Relaxed structures from a DFT study of the reaction Cl* + H* → HCl(g) (recombinative desorption; both atoms leave one Ge atom) with both atoms from the first of two neighbouring top atoms that aren't dimerised (GeH-Cl and GeH-H) on otherwise H-covered Ge(001)-2×1, strained by −1.5% in its plane

They can include metastable forms and reference structures, such as a clean host or a free molecule. Learned potentials proposed many of the starting structures, and made any amorphous part.

A slab (ClGe112H49), relaxed in r2SCAN+rVV10 with the first 64 atoms held:
162
Lattice="15.761 0 0 0 15.761 0 0 0 25" pbc="T T F"
H 1.97 0.81 6
H 5.91 0.81 6
H 9.851 0.81 6
H 13.791 0.81 6
H 1.97 3.13 6
H 5.91 3.13 6
H 9.851 3.13 6
H 13.791 3.13 6
H 1.97 4.751 6
H 5.91 4.751 6
H 9.851 4.751 6
H 13.791 4.751 6
H 1.97 7.07 6
H 5.91 7.07 6
H 9.851 7.07 6
H 13.791 7.07 6
H 1.97 8.691 6
H 5.91 8.691 6
H 9.851 8.691 6
H 13.791 8.691 6
H 1.97 11.01 6
H 5.91 11.01 6
H 9.851 11.01 6
H 13.791 11.01 6
H 1.97 12.631 6
H 5.91 12.631 6
H 9.851 12.631 6
H 13.791 12.631 6
H 1.97 14.951 6
H 5.91 14.951 6
H 9.851 14.951 6
H 13.791 14.951 6
Ge 1.97 1.97 7.013
Ge 5.91 1.97 7.013
Ge 9.851 1.97 7.013
Ge 13.791 1.97 7.013
Ge 1.97 5.91 7.013
Ge 5.91 5.91 7.013
Ge 9.851 5.91 7.013
Ge 13.791 5.91 7.013
Ge 1.97 9.851 7.013
Ge 5.91 9.851 7.013
Ge 9.851 9.851 7.013
Ge 13.791 9.851 7.013
Ge 1.97 13.791 7.013
Ge 5.91 13.791 7.013
Ge 9.851 13.791 7.013
Ge 13.791 13.791 7.013
Ge 0 1.97 8.442
Ge 3.94 1.97 8.442
Ge 7.88 1.97 8.442
Ge 11.821 1.97 8.442
Ge 0 5.91 8.442
Ge 3.94 5.91 8.442
Ge 7.88 5.91 8.442
Ge 11.821 5.91 8.442
Ge 0 9.851 8.442
Ge 3.94 9.851 8.442
Ge 7.88 9.851 8.442
Ge 11.821 9.851 8.442
Ge 0 13.791 8.442
Ge 3.94 13.791 8.442
Ge 7.88 13.791 8.442
Ge 11.821 13.791 8.442
Ge 3.973 0 9.868
Ge 7.849 0 9.866
Ge 11.852 0 9.866
Ge 15.73 0 9.866
Ge 3.961 3.936 9.856
Ge 7.865 3.945 9.875
Ge 11.836 3.944 9.874
Ge 15.737 3.935 9.855
Ge 3.969 7.88 9.866
Ge 7.84 7.881 9.866
Ge 11.858 7.88 9.866
Ge 15.73 7.88 9.863
Ge 3.961 11.825 9.855
Ge 7.865 11.817 9.875
Ge 11.836 11.816 9.874
Ge 15.737 11.826 9.855
Ge 1.971 0 11.213
Ge 9.851 0 11.213
Ge 1.969 3.938 11.211
Ge 1.968 7.88 11.212
Ge 9.848 7.881 11.204
Ge 1.969 11.823 11.211
Ge 5.901 3.919 11.345
Ge 13.799 3.921 11.345
Ge 9.85 3.979 11.267
Ge 5.901 11.842 11.345
Ge 9.851 11.782 11.267
Ge 13.799 11.839 11.345
Ge 5.913 0 11.379
Ge 13.791 0 11.375
Ge 5.906 7.881 11.378
Ge 13.796 7.88 11.374
Ge 1.971 1.969 12.595
Ge 9.853 1.973 12.601
Ge 1.967 5.908 12.592
Ge 1.968 9.853 12.592
Ge 1.971 13.791 12.595
Ge 9.852 13.788 12.601
Ge 9.858 5.979 12.666
Ge 9.857 9.783 12.666
Ge 5.911 1.972 12.85
Ge 13.792 1.97 12.844
Ge 5.894 5.874 12.811
Ge 13.803 5.876 12.807
Ge 5.894 9.888 12.811
Ge 13.803 9.884 12.807
Ge 5.911 13.789 12.85
Ge 13.792 13.79 12.844
Ge 0.098 5.904 14.146
Ge 3.831 5.907 14.149
Ge 0.099 9.856 14.145
Ge 0.107 1.971 14.158
Ge 3.832 1.972 14.16
Ge 7.992 1.973 14.166
Ge 11.716 1.971 14.163
Ge 7.943 5.871 14.166
Ge 11.772 5.909 14.165
Ge 3.832 9.854 14.15
Ge 7.943 9.891 14.166
Ge 11.772 9.852 14.165
Ge 0.107 13.79 14.158
Ge 3.832 13.789 14.161
Ge 7.991 13.789 14.166
Ge 11.716 13.789 14.163
Ge 0.725 0 15.441
Ge 3.213 0 15.442
Ge 8.609 0.001 15.449
Ge 11.098 0 15.448
Ge 0.723 3.943 15.439
Ge 3.21 3.943 15.441
Ge 11.109 3.946 15.449
Ge 0.713 7.88 15.42
Ge 3.199 7.88 15.424
Ge 0.723 11.817 15.438
Ge 3.21 11.817 15.442
Ge 11.108 11.815 15.449
Ge 8.619 3.933 15.47
Ge 7.534 7.881 15.466
Ge 8.619 11.829 15.469
Ge 11.967 7.88 15.552
H 6.028 7.881 15.788
H 13.381 7.88 16.15
H 10.962 7.88 16.698
H 0.166 -0.001 16.873
H 3.77 0.001 16.875
H 8.052 0 16.882
H 11.656 0 16.88
H 0.162 3.944 16.87
H 3.771 3.947 16.872
H 8.059 3.933 16.899
H 11.663 3.94 16.882
H 0.164 7.88 16.855
H 3.739 7.88 16.863
H 0.16 11.815 16.869
H 3.769 11.816 16.874
H 8.058 11.828 16.898
H 11.663 11.821 16.882
Cl 8.4 7.88 17.472

A slab (Ge112H48), relaxed in r2SCAN+rVV10 with the first 64 atoms held:
160
Lattice="15.761 0 0 0 15.761 0 0 0 25" pbc="T T F"
H 1.97 0.81 6
H 5.91 0.81 6
H 9.851 0.81 6
H 13.791 0.81 6
H 1.97 3.13 6
H 5.91 3.13 6
H 9.851 3.13 6
H 13.791 3.13 6
H 1.97 4.751 6
H 5.91 4.751 6
H 9.851 4.751 6
H 13.791 4.751 6
H 1.97 7.07 6
H 5.91 7.07 6
H 9.851 7.07 6
H 13.791 7.07 6
H 1.97 8.691 6
H 5.91 8.691 6
H 9.851 8.691 6
H 13.791 8.691 6
H 1.97 11.01 6
H 5.91 11.01 6
H 9.851 11.01 6
H 13.791 11.01 6
H 1.97 12.631 6
H 5.91 12.631 6
H 9.851 12.631 6
H 13.791 12.631 6
H 1.97 14.951 6
H 5.91 14.951 6
H 9.851 14.951 6
H 13.791 14.951 6
Ge 1.97 1.97 7.013
Ge 5.91 1.97 7.013
Ge 9.851 1.97 7.013
Ge 13.791 1.97 7.013
Ge 1.97 5.91 7.013
Ge 5.91 5.91 7.013
Ge 9.851 5.91 7.013
Ge 13.791 5.91 7.013
Ge 1.97 9.851 7.013
Ge 5.91 9.851 7.013
Ge 9.851 9.851 7.013
Ge 13.791 9.851 7.013
Ge 1.97 13.791 7.013
Ge 5.91 13.791 7.013
Ge 9.851 13.791 7.013
Ge 13.791 13.791 7.013
Ge 0 1.97 8.442
Ge 3.94 1.97 8.442
Ge 7.88 1.97 8.442
Ge 11.821 1.97 8.442
Ge 0 5.91 8.442
Ge 3.94 5.91 8.442
Ge 7.88 5.91 8.442
Ge 11.821 5.91 8.442
Ge 0 9.851 8.442
Ge 3.94 9.851 8.442
Ge 7.88 9.851 8.442
Ge 11.821 9.851 8.442
Ge 0 13.791 8.442
Ge 3.94 13.791 8.442
Ge 7.88 13.791 8.442
Ge 11.821 13.791 8.442
Ge 3.97 0 9.865
Ge 7.847 0 9.864
Ge 11.85 0 9.866
Ge 15.729 0 9.867
Ge 3.973 3.94 9.864
Ge 7.854 3.942 9.869
Ge 11.84 3.943 9.872
Ge 15.736 3.939 9.861
Ge 3.974 7.88 9.863
Ge 7.845 7.881 9.865
Ge 11.856 7.88 9.86
Ge 15.737 7.881 9.863
Ge 3.973 11.821 9.864
Ge 7.854 11.82 9.869
Ge 11.839 11.817 9.872
Ge 15.735 11.822 9.861
Ge 1.97 0 11.213
Ge 9.848 0 11.211
Ge 1.972 3.938 11.211
Ge 9.843 3.959 11.24
Ge 1.975 7.88 11.212
Ge 9.855 7.881 11.202
Ge 1.972 11.822 11.212
Ge 9.843 11.803 11.24
Ge 5.909 0 11.372
Ge 13.788 0 11.376
Ge 5.911 3.939 11.37
Ge 13.794 3.926 11.359
Ge 5.907 7.881 11.376
Ge 13.794 7.88 11.365
Ge 5.911 11.822 11.37
Ge 13.793 11.834 11.359
Ge 1.97 1.969 12.595
Ge 9.844 1.97 12.597
Ge 1.977 5.909 12.592
Ge 9.827 5.949 12.625
Ge 9.827 9.813 12.624
Ge 1.977 9.852 12.592
Ge 1.97 13.791 12.595
Ge 9.844 13.791 12.597
Ge 5.912 1.97 12.843
Ge 5.929 5.905 12.842
Ge 13.814 5.899 12.82
Ge 5.929 9.856 12.842
Ge 13.813 9.862 12.82
Ge 5.912 13.792 12.843
Ge 13.788 1.97 12.851
Ge 13.788 13.791 12.851
Ge 3.845 5.907 14.148
Ge 11.735 5.857 14.129
Ge 3.845 9.853 14.148
Ge 11.734 9.905 14.13
Ge 0.107 1.97 14.159
Ge 3.836 1.969 14.156
Ge 7.984 1.978 14.163
Ge 11.706 1.967 14.16
Ge 0.114 5.906 14.155
Ge 7.973 6.018 14.209
Ge 7.973 9.744 14.208
Ge 0.114 9.854 14.155
Ge 0.107 13.791 14.159
Ge 3.836 13.791 14.157
Ge 7.984 13.784 14.163
Ge 11.706 13.793 14.161
Ge 0.728 0 15.443
Ge 3.216 0 15.44
Ge 8.597 0 15.444
Ge 11.085 0 15.447
Ge 0.731 3.939 15.442
Ge 3.22 3.942 15.438
Ge 11.065 3.928 15.449
Ge 8.574 3.978 15.418
Ge 0.733 7.88 15.433
Ge 3.225 7.88 15.429
Ge 11.484 7.88 15.425
Ge 0.732 11.822 15.442
Ge 3.22 11.818 15.438
Ge 8.573 11.784 15.418
Ge 11.064 11.833 15.45
Ge 8.073 7.881 15.862
H 9.891 7.879 15.894
H 12.117 7.881 16.827
H 0.169 -0.001 16.875
H 3.772 0.001 16.873
H 8.045 0 16.879
H 11.649 0.001 16.877
H 0.172 3.945 16.874
H 3.776 3.944 16.871
H 8.051 3.942 16.866
H 11.644 3.952 16.873
H 0.175 7.88 16.867
H 3.778 7.881 16.864
H 0.172 11.815 16.874
H 3.776 11.818 16.871
H 8.05 11.818 16.865
H 11.643 11.811 16.873
